Relaxed surfaces of LaAsO4 (I41/a)

Miller indices refer to the conventional cell with roughly a = 5.2 Å, c = 11.8 Å. A slab's termination, or an adsorbate's site, needn't be the most stable one. Unless it was free, the lattice is the bulk crystal's, which may come from another functional.

A (112) slab (8 As, 8 La and 32 O atoms), relaxed in r2SCAN:
48
Lattice="6.9814 0 0 0 7.3385 0 0 0 27.9614" pbc="T T F"
O 1.031 4.174 7.941
O 6.685 6.838 8.072
O 5.386 2.02 8.529
O 4.404 4.68 8.701
As 0.844 5.671 8.672
O 2.182 6.772 8.73
La 0.823 1.721 8.833
As 4.494 3.178 9.394
La 4.629 6.888 9.454
O 2.97 2.439 9.688
O 0.204 5.297 10.197
O 6.585 0.737 10.674
O 5.128 3.267 10.976
O 2.886 0.331 11.477
O 4.822 6.017 11.739
As 6.805 0.978 12.334
O 2.37 4.946 12.312
O 0.838 2.349 12.377
La 3.277 2.62 12.431
La 6.776 4.659 12.357
As 3.312 6.355 12.457
O 5.362 1.402 13.123
O 0.438 6.957 13.123
O 4.819 4.165 13.888
O 3.358 6.843 14.073
O 2.815 2.267 14.838
O 0.758 4.051 14.839
La 4.9 1.049 15.531
As 4.866 4.652 15.504
O 0.358 1.32 15.584
As 1.373 2.692 15.627
O 5.808 6.062 15.649
La 1.402 6.349 15.604
O 3.355 4.99 16.223
O 5.291 3.338 16.485
O 3.05 0.402 16.985
O 1.592 2.933 17.287
O 0.992 5.711 17.764
O 5.207 1.23 18.274
La 3.548 4.12 18.508
As 3.684 0.492 18.567
La 0.373 1.948 19.129
O 5.996 4.236 19.231
As 0.352 5.337 19.29
O 3.774 6.328 19.261
O 2.792 1.65 19.433
O 1.493 4.17 19.889
O 0.165 6.834 20.02

A (001) slab (4 As, 4 La and 16 O atoms), relaxed in r2SCAN:
24
Lattice="5.1891 0 0 0 5.1891 0 0 0 26.3675" pbc="T T F"
O 0.823 0.11 7.862
O 4.366 2.484 7.862
As 0 1.297 8.727
La 2.595 3.892 8.764
O 3.947 0.532 9.645
O 1.242 2.062 9.645
O 3.912 3.202 10.798
O 1.277 4.581 10.798
La 2.595 1.297 11.702
As 0 3.892 11.687
O 0.671 2.627 12.599
O 4.518 5.157 12.599
O 3.266 2.627 13.769
O 1.923 5.157 13.769
La 0 1.297 14.666
As 2.595 3.892 14.68
O 1.317 3.202 15.569
O 3.872 4.581 15.569
O 1.352 0.532 16.722
O 3.837 2.062 16.722
As 2.595 1.297 17.64
La 0 3.892 17.604
O 3.418 0.11 18.505
O 1.771 2.484 18.505

A (101) slab (6 As, 6 La and 24 O atoms), relaxed in r2SCAN:
36
Lattice="5.1891 0 0 -2.5946 6.4814 0 0 0 28.7168" pbc="T T F"
O 2.232 2.965 7.814
La 3.806 1.162 8.088
O 0.831 5.356 8.084
O 0.773 0.161 8.64
As 1.267 3.909 8.828
O -0.161 2.994 9.153
O 2.686 1.294 10.113
As 1.313 0.275 10.215
O 1.983 4.227 10.355
O -0.649 5.401 11.013
O 0.056 0.859 11.188
La 3.897 3.044 11.394
La 1.294 5.75 12.556
O 2.569 1.418 12.818
O 0.654 3.343 12.965
O 3.225 4.409 13.416
As 1.299 1.995 13.774
O 0.013 0.914 14.022
O -0.013 5.817 14.695
As -1.299 4.736 14.943
O 1.964 2.322 15.301
O -0.654 3.388 15.752
O 2.62 5.313 15.899
La 3.896 0.981 16.16
La 1.292 3.687 17.323
O -0.056 5.872 17.528
O 0.649 1.33 17.703
O 3.207 2.505 18.362
As -1.313 6.456 18.502
O 2.503 5.437 18.604
O 0.161 3.737 19.564
As 3.922 2.823 19.889
O 1.821 0.088 20.077
O 4.358 1.375 20.633
La 1.383 5.569 20.629
O 2.957 3.766 20.903
